Relaxed structures: amorphous Si59Ta30La11 oxide

A learned potential made each cell by melting and quenching, and set its density. DFT then relaxed only the atoms.

A cell of the glass (La3O52Si15Ta7), relaxed in r2SCAN:
77
Lattice="10.5897 0 0 0 10.5897 0 0 0 10.5897" pbc="T T T"
O 4.016 4.004 0.012
O 0.166 0.132 0.053
O 8.107 10.235 0.051
O 7.895 7.707 0.33
O 9.598 5.643 1.018
O 3.483 1.113 1.05
La 8.094 1.916 1.118
O 5.838 2.867 1.139
O 10.173 2.986 1.129
La 3.826 6.499 1.095
O 5.972 0.08 1.445
Ta 4.196 9.934 1.418
O 5.512 8.312 1.463
Ta 7.261 9.095 1.461
O 2.113 3.327 1.728
O 1.712 5.975 1.657
Ta 3.99 2.927 1.808
Ta 0.492 4.596 1.837
O 3.093 8.601 2.326
O 8.396 0.016 2.611
O 4.316 4.673 2.775
O 7.904 8.291 3.091
O 4.302 2.174 3.539
O 4.064 10.24 3.538
O 0.162 4.534 3.696
O 4.098 6.959 3.716
Si 8.719 9.536 3.788
Si 3.547 8.547 3.995
O 10.279 9.245 4.038
Si 3.987 5.42 4.193
Si 4.384 0.929 4.552
O 2.477 5.179 4.665
O 2.111 8.611 4.755
O 5.868 0.778 5.142
O 8.088 9.934 5.204
O 4.596 8.717 5.294
Si 0.734 9.243 5.276
O 4.906 4.938 5.425
Ta 0.953 4.546 5.554
O 3.314 1.087 5.735
O 1.211 2.735 5.759
O 0.902 0.15 5.863
Si 6.946 0.034 6.089
O 7.302 5.087 6.279
O 9.877 5.18 6.261
Si 1.852 1.343 6.429
O 0.146 8.303 6.469
Si 5.773 5.348 6.73
Si 5.123 8.43 6.767
O 7.649 1.164 6.966
O 5.609 6.921 7.021
O 6.307 9.497 7.05
Si 8.605 4.913 7.2
O 1.745 5.229 7.229
O 8.693 3.402 7.75
O 3.977 8.718 7.847
O 1.886 1.533 7.994
O 5.475 4.5 8.089
Si 0.194 8.351 8.083
Si 7.976 2.053 8.243
O 8.445 5.874 8.519
O 1.558 9.072 8.586
O 0.245 6.852 8.69
O 9.558 9.232 8.661
Si 1.464 5.742 8.76
Si 2.952 8.414 9.015
O 9.146 1.327 9.127
O 6.66 2.262 9.172
O 2.744 6.777 9.273
O 1.155 4.554 9.77
Si 9.477 10.409 9.772
Ta 5.823 3.931 9.938
La 1.316 2.106 10.158
Ta 8.196 5.9 10.399
O 3.552 9.058 10.381
O 7.791 4.023 10.514
O 6.145 5.75 10.525

A cell of the glass (La2O53Si15Ta8), relaxed in r2SCAN:
78
Lattice="10.599 0 0 0 10.599 0 0 0 10.599" pbc="T T T"
Si 8.803 2.784 0.048
O 10.371 2.421 0.124
O 4.191 5.605 0.127
O 1.374 5.685 0.264
O 8 1.403 0.353
Si 0.647 1.098 0.519
O 2.162 1.604 0.691
O 7.439 9.247 0.664
O 8.287 3.945 1.147
Si 8.497 8.07 1.06
La 5.372 4.223 1.482
O 7.985 6.586 1.575
O 10.56 0.522 1.856
O 4.545 1.733 1.949
O 1.925 7.69 1.878
Si 8.684 5.213 2.165
O 10.297 5.322 2.205
Ta 1.486 5.858 2.176
O 9.399 8.707 2.215
O 2.766 4.479 2.794
Si 9.935 10.076 2.911
O 5.49 5.592 3.215
O 3.126 10.166 3.183
Ta 4.284 0.937 3.612
O 8.188 4.897 3.639
Ta 2.168 8.488 3.635
O 8.735 0.243 3.691
O 3.91 7.652 3.798
O 0.549 9.533 3.81
O 1.299 6.639 3.971
O 5.893 0.24 4.089
O 6.979 2.707 4.31
Si 2.982 4.039 4.404
Si 4.773 6.414 4.373
O 3.886 2.644 4.573
Ta 7.588 1.025 5.006
O 3.711 5.342 5.093
O 1.621 3.859 5.178
Ta 8.247 3.958 5.373
O 5.701 7.001 5.577
O 2.124 8.536 5.63
O 8.941 2.242 5.743
O 3.449 0.355 5.856
O 9.679 4.987 5.905
La 1.154 5.81 6.201
O 7.98 10.213 6.289
O 6.111 1.534 6.517
Si 2.944 9.536 6.598
Ta 4.379 1.859 6.879
O 7.232 4.294 6.96
Si 5.397 7.582 7.065
O 4.22 8.691 7.088
O 4.088 3.617 7.43
Si 7.89 9.384 7.65
O 6.663 8.352 7.656
O 9.181 8.381 7.832
O 1.998 9.928 7.843
O 5.026 6.346 8.02
O 4.072 1.145 8.524
Si 7.543 4.536 8.54
O 2.485 5.624 8.489
O 0.109 6.367 8.554
O 8.149 6.028 8.716
Si 9.295 7.134 8.852
O 7.748 10.379 8.921
Ta 4.309 4.884 9.021
O 8.548 3.417 9.173
O 6.207 4.41 9.429
Si 1.884 9.617 9.435
Si 1.489 6.45 9.465
O 1.753 8.019 9.609
O 0.622 10.491 10.002
O 4.118 3.112 10.151
O 3.192 10.074 10.241
Si 7.229 0.048 10.427
O 9.386 7.714 10.352
Ta 3.945 1.242 10.526
O 5.69 0.454 10.568

A cell of the glass (La3O52Si15Ta7), relaxed in r2SCAN:
77
Lattice="10.5897 0 0 0 10.5897 0 0 0 10.5897" pbc="T T T"
O 0.177 3.607 0.15
La 10.571 5.939 0.386
O 1.029 10.446 0.451
O 7.049 3.923 0.553
O 6.997 6.443 0.612
O 9.487 8.728 0.612
O 5.203 2.175 0.826
Si 6.803 2.378 0.936
O 4.745 5.405 1.144
O 2.165 6.052 1.076
La 7.208 8.948 1.153
Si 6.313 5.129 1.362
O 3.114 0.894 1.591
O 2.988 3.555 1.554
Si 3.251 5.159 1.748
Si 3.894 2.26 1.779
Si 1.85 10.523 1.824
O 7.203 1.994 2.493
O 9.939 6.157 2.527
O 2.29 9.067 2.46
O 6.506 4.716 2.911
O 5.612 9.581 2.95
O 0.939 0.37 3.087
O 7.747 7.609 3.077
O 4.466 2.431 3.334
O 3.385 5.41 3.422
Si 9.264 7.197 3.484
O 10.122 8.563 3.752
Ta 6.163 2.385 4.06
Ta 1.209 9.265 4.08
La 6.593 6.194 4.653
O 4.601 7.663 4.705
Ta 5.2 9.533 4.668
O 2.001 7.639 4.897
O 6.006 0.803 4.965
O 9.018 6.522 4.973
Ta 3.282 6.231 5.081
O 3.383 10.135 5.088
O 6.451 3.574 5.471
O 0.943 10.395 5.622
O 6.698 8.817 5.695
O 2.13 5.155 6.168
O 4.819 5.486 6.171
Si 2.379 0.035 6.314
Si 8.988 6.489 6.624
O 2.828 1.503 6.788
O 7.654 5.553 6.773
O 10.47 6.118 7.028
O 8.709 8.011 7.11
Ta 6.052 4.232 7.408
Si 1.363 5.744 7.461
Ta 7.188 9.096 7.527
O 2.361 9.607 7.542
O 7.813 0.27 7.601
O 5.303 9.446 7.816
O 4.504 3.21 7.901
O 2.273 7.008 7.953
O 7.312 2.926 8.068
Si 3.404 2.03 8.23
O 10.136 2.564 8.409
O 1.193 4.742 8.69
Si 2.211 8.468 8.662
Ta 8.573 1.58 8.795
O 6.151 5.427 8.876
O 4.105 0.818 9.004
O 2.142 2.45 9.139
O 7.071 7.949 9.126
Si 0.756 3.283 9.316
O 8.817 5.937 9.315
Si 4.644 9.903 9.27
O 9.654 0.063 9.378
O 0.762 8.489 9.398
Si 7.329 6.376 9.541
O 3.459 8.815 9.633
Si 10.477 9.583 10.282
O 5.734 9.944 10.417
O 7.718 1.519 10.505

A cell of the glass (La2O53Si15Ta8), relaxed in r2SCAN:
78
Lattice="10.599 0 0 0 10.599 0 0 0 10.599" pbc="T T T"
O 2.888 3.358 0.045
O 6.194 6.698 0.228
Si 0.404 7.607 0.328
O 3.414 5.739 0.408
O 1.95 7.924 0.739
O 8.564 0.609 0.811
O 1.561 1.438 0.976
Ta 6.565 8.522 1.03
Ta 8.059 2.502 1.099
Si 2.951 0.679 1.191
Si 3.067 4.387 1.317
O 4.438 7.986 1.444
O 7.249 4.178 1.609
O 5.943 10.197 1.634
O 10.128 7.264 1.654
O 9.652 2.935 1.78
O 4.151 1.485 1.942
Si 2.944 8.375 1.944
O 2.764 9.965 2.125
O 4.415 4.285 2.267
O 1.803 4.359 2.281
O 7.733 8.073 2.398
O 6.687 1.932 2.468
Si 5.493 0.82 2.589
Si 9.326 8.12 2.775
O 9.925 9.663 2.756
Ta 6.084 4.167 3.13
O 2.578 7.679 3.346
La 0.304 3.381 3.721
O 6.57 5.681 3.9
O 5.217 0.305 4.08
O 9.527 7.792 4.318
O 0.447 1.05 4.399
Ta 10.405 9.97 4.582
O 5.947 3.103 4.776
Si 2.525 7.966 4.941
O 0.176 5.332 5.187
O 8.438 3.674 5.318
O 1.265 8.946 5.277
O 3.832 8.846 5.382
O 2.012 3.723 5.741
O 2.498 6.531 5.687
O 8.936 10.263 5.704
O 3.605 1.548 5.911
La 8.542 6.16 5.905
Ta 4.625 10.486 5.878
Si 7.025 3.357 5.974
Si 1.494 5.296 6.085
O 6.384 10.194 6.434
Si 2.982 2.806 6.712
O 6.5 4.746 6.806
Si 7.895 9.677 6.844
O 7.933 8.111 6.934
O 4.06 3.926 7.102
O 6.911 2.239 7.19
O 1.356 5.37 7.696
O 4.026 10.31 7.732
Si 5.268 4.622 7.878
O 9.341 5.457 7.982
O 2.227 2.287 8.066
O 8.385 10.442 8.217
O 4.812 6.049 8.499
Si 6.579 2.263 8.792
Si 0.096 5.288 8.753
O 5.673 3.593 9.063
Si 4.576 10.409 9.23
O 5.8 0.901 9.268
O 0.032 1.052 9.499
O 0.301 3.842 9.565
O 4.956 8.866 9.699
Ta 1.43 2.392 9.796
O 7.855 2.499 9.771
O 0.407 6.394 9.903
Ta 9.263 10.391 9.893
O 3.411 0.321 10.25
Ta 4.537 6.947 10.154
O 10.432 8.951 10.215
O 7.744 9 10.375

A cell of the glass (La4O56Si15Ta8), relaxed in r2SCAN:
83
Lattice="10.8758 0 0 0 10.8758 0 0 0 10.8758" pbc="T T T"
O 6.305 4.452 0.157
O 9.925 8.973 0.49
Si 8.375 0.745 0.59
La 5.488 6.767 0.635
O 7.356 2.012 0.665
Si 2.406 10.439 0.74
O 1.707 8.979 0.864
O 9.831 1.255 1.012
O 7.452 7.822 0.95
O 2.673 4.067 1.126
Si 0.445 1.797 1.264
Si 8.606 8.803 1.438
O 3.871 10.415 1.42
O 1.466 0.574 1.532
O 8.05 10.34 1.543
Ta 6.227 3.388 1.677
O 3.354 6.658 1.684
O 5.083 1.88 1.842
Si 4.628 0.476 2.502
O 4.978 4.603 2.494
O 0.546 2.649 2.61
Ta 3.057 5.138 2.599
O 7.636 3.784 2.853
O 9.14 8.247 2.915
O 5.817 10.493 3.14
O 1.249 5.135 3.531
O 3.703 0.913 3.733
O 8.802 5.806 4.019
O 5.549 7.818 3.961
O 2.851 3.288 4.239
Si 8.445 4.246 4.172
Ta 0.865 3.429 4.325
Si 9.004 7.392 4.266
O 9.746 3.349 4.386
O 3.476 6.233 4.368
Ta 6.498 9.492 4.61
Si 3.774 2.085 4.838
O 8.057 10.476 4.828
Si 4.901 6.724 4.97
O 5.234 2.741 5.105
O 5.83 5.412 5.119
O 0.726 1.45 5.24
O 7.752 7.904 5.193
La 1.762 7.664 5.321
O 1.911 9.884 5.27
O 10.124 7.653 5.428
O 7.611 3.698 5.478
Si 6.02 3.982 5.836
La 9.048 1.395 5.888
Si 1.787 0.437 5.999
O 3.157 1.354 6.135
O 0.763 4.007 6.161
O 5.627 9.755 6.152
O 4.525 7.366 6.424
Ta 8.706 8.064 7.071
O 5.796 4.016 7.395
O 1.591 6.965 7.41
O 1.365 0.089 7.561
O 10.077 2.31 7.599
Si 0.377 3.374 7.631
O 8.715 9.865 7.649
O 7.316 1.212 7.688
O 7.051 7.644 7.667
Ta 5.116 8.507 7.93
O 3.374 9.337 8.113
O 9.806 7.159 8.205
O 1.756 2.923 8.347
O 10.69 4.663 8.493
Si 7.584 10.732 8.515
Si 2.048 10.065 8.712
Ta 0.696 6.265 8.837
O 6.22 9.905 8.773
La 6.241 2.8 9.152
O 0.875 9.045 9.291
O 4.939 7.45 9.406
O 2.24 5.292 9.537
O 8.276 0.252 9.923
O 4.111 2.788 9.928
Ta 2.419 3.487 10.077
O 2.522 10.872 10.05
O 0.406 6.908 10.63
O 0.891 2.582 10.816
Si 0.475 8.499 10.801

A cell of the glass (La3O52Si15Ta7), relaxed in r2SCAN:
77
Lattice="10.5897 0 0 0 10.5897 0 0 0 10.5897" pbc="T T T"
O 0.214 1.878 0.007
Ta 3.708 3.879 0.02
O 5.788 0.961 0.155
O 10.291 9.914 0.458
O 2.216 5.213 0.621
La 8.012 7.648 0.764
Si 7.214 0.955 0.925
O 2.542 2.623 0.964
O 2.114 8.607 0.97
Si 0.995 2.363 1.351
O 5.057 7.103 1.614
O 7.396 2.294 1.823
O 0.317 3.78 1.821
O 4.421 4.382 1.783
O 7.325 10.221 1.841
Ta 3.536 8.322 2.161
Ta 1.385 5.3 2.345
O 4.837 9.625 2.318
O 0.874 1.246 2.506
Si 4.653 5.778 2.498
O 0.257 6.683 2.593
O 8.047 6.326 2.815
O 3.159 6.411 2.905
Si 7.727 2.358 3.424
Ta 6.367 10.027 3.607
O 9.197 1.785 3.685
Si 10.543 0.886 3.811
O 5.622 5.627 3.769
O 2.797 8.857 3.803
Si 7.245 5.48 3.914
O 10.323 9.9 3.947
O 7.561 3.873 3.955
O 6.696 1.251 4.088
O 1.681 4.533 4.076
O 7.623 8.865 4.098
La 9.734 7.791 4.453
O 5.105 9.483 4.952
O 0.686 1.515 5.125
Si 3.513 9.541 5.109
O 3.118 0.504 5.192
O 7.679 6.186 5.333
O 1.198 6.787 5.625
Si 2.06 1.464 5.946
Ta 2.075 4.735 5.924
O 2.718 2.93 6.085
O 3.017 8.677 6.377
O 3.588 5.693 6.629
Si 1.673 7.841 6.737
Si 7.542 6.55 6.935
O 0.514 8.991 6.942
O 0.766 4.517 7.117
O 6.722 7.949 7.151
O 1.775 0.766 7.389
O 9.057 6.642 7.444
O 6.684 5.33 7.626
Si 0.821 10.219 8.001
Si 3.547 6.348 8.139
O 2.018 7.025 8.129
O 6.452 2.388 8.227
O 5.29 10.09 8.195
Si 5.855 8.537 8.422
O 4.582 7.5 8.532
O 10.054 0.294 8.57
O 8.819 3.621 8.905
Ta 5.256 1.277 8.984
La 10.279 5.453 9
Ta 7.13 4.265 9.128
O 3.587 5.104 9.139
O 3.731 2.291 9.284
O 1.532 9.494 9.269
O 6.723 8.516 9.764
Si 9.877 0.643 10.146
O 7.88 5.701 10.135
O 5.643 3.811 10.287
O 8.323 0.933 10.359
O 10.493 7.476 10.357
Si 0.808 8.786 10.557
